Relaxed structures: monolayer Sb2Te3 on PtTe

The learned potential PET-MAD placed the sheet on the contact. DFT then relaxed the sheet and the contact's outer planes.

The sheet on a slab of the contact (Pt52Sb24Te88), relaxed in r2SCAN+rVV10:
164
Lattice="0 14.7685 0 -12.7899 -7.3843 0 0 0 35.1253" pbc="T T F"
Te -12.134 -5.112 7.111
Te -9.182 -2.272 7.111
Te -2.296 -0.568 7.111
Te -6.231 0.568 7.111
Te -10.166 1.704 7.111
Te -3.279 3.408 7.111
Te -7.215 4.544 7.111
Te -11.15 5.68 7.111
Te -0.328 6.248 7.111
Te -4.263 7.384 7.111
Te -8.199 8.52 7.111
Te -1.312 10.224 7.111
Te -5.247 11.36 7.111
Pt -9.838 -4.544 8.267
Pt -6.887 -1.704 8.267
Pt -10.822 -0.568 8.267
Pt 0 0 8.267
Pt -3.935 1.136 8.267
Pt -7.871 2.272 8.267
Pt -11.806 3.408 8.267
Pt -0.984 3.976 8.267
Pt -4.919 5.112 8.267
Pt -8.855 6.248 8.267
Pt -1.968 7.952 8.267
Pt -5.903 9.088 8.267
Pt -2.951 11.928 8.267
Pt -7.543 -3.976 9.677
Pt -11.478 -2.84 9.677
Pt -4.591 -1.136 9.677
Pt -8.527 0 9.677
Pt -12.462 1.136 9.677
Pt -1.64 1.704 9.677
Pt -5.575 2.84 9.677
Pt -9.511 3.976 9.677
Pt -2.624 5.68 9.677
Pt -6.559 6.816 9.677
Pt -10.494 7.952 9.677
Pt -3.607 9.656 9.677
Pt -0.656 12.497 9.677
Te -12.134 -5.112 10.857
Te -9.182 -2.272 10.857
Te -2.296 -0.568 10.857
Te -6.231 0.568 10.857
Te -10.166 1.704 10.857
Te -3.279 3.408 10.857
Te -7.215 4.544 10.857
Te -11.15 5.68 10.857
Te -0.328 6.248 10.857
Te -4.263 7.384 10.857
Te -8.199 8.52 10.857
Te -1.312 10.224 10.857
Te -5.247 11.36 10.857
Te -0.981 3.98 13.534
Te -12.78 -7.364 13.568
Te -9.83 -4.563 13.559
Te -6.911 -1.712 13.571
Te -10.84 -0.568 13.57
Te -3.954 1.146 13.557
Te -7.891 2.264 13.597
Te -11.802 3.437 13.598
Te -4.904 5.103 13.566
Te -8.829 6.236 13.596
Te -1.95 7.975 13.56
Te -5.877 9.078 13.57
Te -2.947 11.963 13.571
Pt -7.532 -4.002 14.735
Pt -11.473 -2.86 14.732
Pt -4.621 -1.122 14.735
Pt -1.657 1.716 14.731
Pt -2.602 5.698 14.73
Pt -3.583 9.686 14.736
Pt -8.551 -0.014 14.762
Pt -12.451 1.162 14.761
Pt -5.596 2.842 14.757
Pt -9.508 3.979 14.791
Pt -6.527 6.808 14.76
Pt -10.476 7.935 14.758
Pt -0.656 12.531 14.763
Pt -12.134 -5.143 16.144
Pt -3.3 3.433 16.142
Pt -0.295 6.262 16.145
Pt -4.223 7.422 16.149
Pt -5.247 11.367 16.139
Pt -9.173 -2.316 16.151
Pt -2.339 -0.548 16.15
Pt -6.269 0.564 16.168
Pt -10.162 1.706 16.203
Pt -7.211 4.553 16.199
Pt -11.149 5.681 16.201
Pt -8.167 8.496 16.168
Pt -1.299 10.267 16.171
Te -0.979 3.977 17.211
Te -9.841 -4.595 17.289
Te -6.89 -1.72 17.324
Te -10.778 -0.6 17.303
Te -0.049 -0.017 17.299
Te -3.978 1.174 17.283
Te -4.905 5.171 17.295
Te -1.913 7.976 17.289
Te -5.878 9.102 17.323
Te -2.969 11.947 17.323
Te -7.868 2.288 17.361
Te -11.797 3.406 17.364
Te -8.86 6.25 17.361
Te -9.509 -3.309 20.641
Te -7.407 0.302 20.6
Te -3.094 0.284 20.645
Te -11.732 0.368 20.62
Te -5.262 3.938 20.626
Te -9.525 4.02 20.571
Te -7.371 7.714 20.601
Te -3.191 7.707 20.642
Te -11.588 7.759 20.624
Te -5.264 11.404 20.616
Te -1.01 11.43 20.6
Te -1.004 4.027 20.689
Sb -7.394 -2.11 22.314
Sb -5.263 1.543 22.339
Sb -9.535 1.576 22.303
Sb -7.408 5.235 22.305
Sb -11.639 5.252 22.307
Sb -5.285 8.934 22.315
Sb -9.516 8.954 22.335
Sb -1.014 8.952 22.333
Sb -3.111 12.623 22.317
Sb -11.662 -2.105 22.377
Sb -0.978 1.551 22.38
Sb -3.153 5.239 22.38
Te -11.635 -4.575 24.312
Te -9.524 -0.88 24.333
Te -11.67 2.803 24.288
Te -7.401 2.772 24.29
Te -3.131 2.763 24.309
Te -9.509 6.488 24.293
Te -5.287 6.475 24.336
Te -1.027 6.497 24.311
Te -0.981 13.854 24.329
Te -5.25 -0.925 24.394
Te -7.384 10.197 24.399
Te -3.157 10.173 24.395
Sb -9.497 -3.346 26.326
Sb -11.663 0.339 26.329
Sb -7.378 0.313 26.319
Sb -3.133 0.296 26.328
Sb -9.527 4.022 26.318
Sb -5.271 4.013 26.33
Sb -1 4.023 26.345
Sb -11.646 7.714 26.33
Sb -7.391 7.738 26.32
Sb -3.162 7.731 26.326
Sb -5.264 11.404 26.321
Sb -1.022 11.397 26.32
Te -11.684 -2.104 28.02
Te -7.411 -2.109 28.044
Te -5.253 1.545 28.023
Te -9.547 1.575 28.009
Te -0.966 1.568 28.019
Te -7.399 5.224 28.011
Te -3.145 5.219 28.019
Te -11.634 5.263 28.009
Te -5.276 8.919 28.045
Te -1.016 8.945 28.022
Te -9.522 8.96 28.024
Te -3.102 12.639 28.044
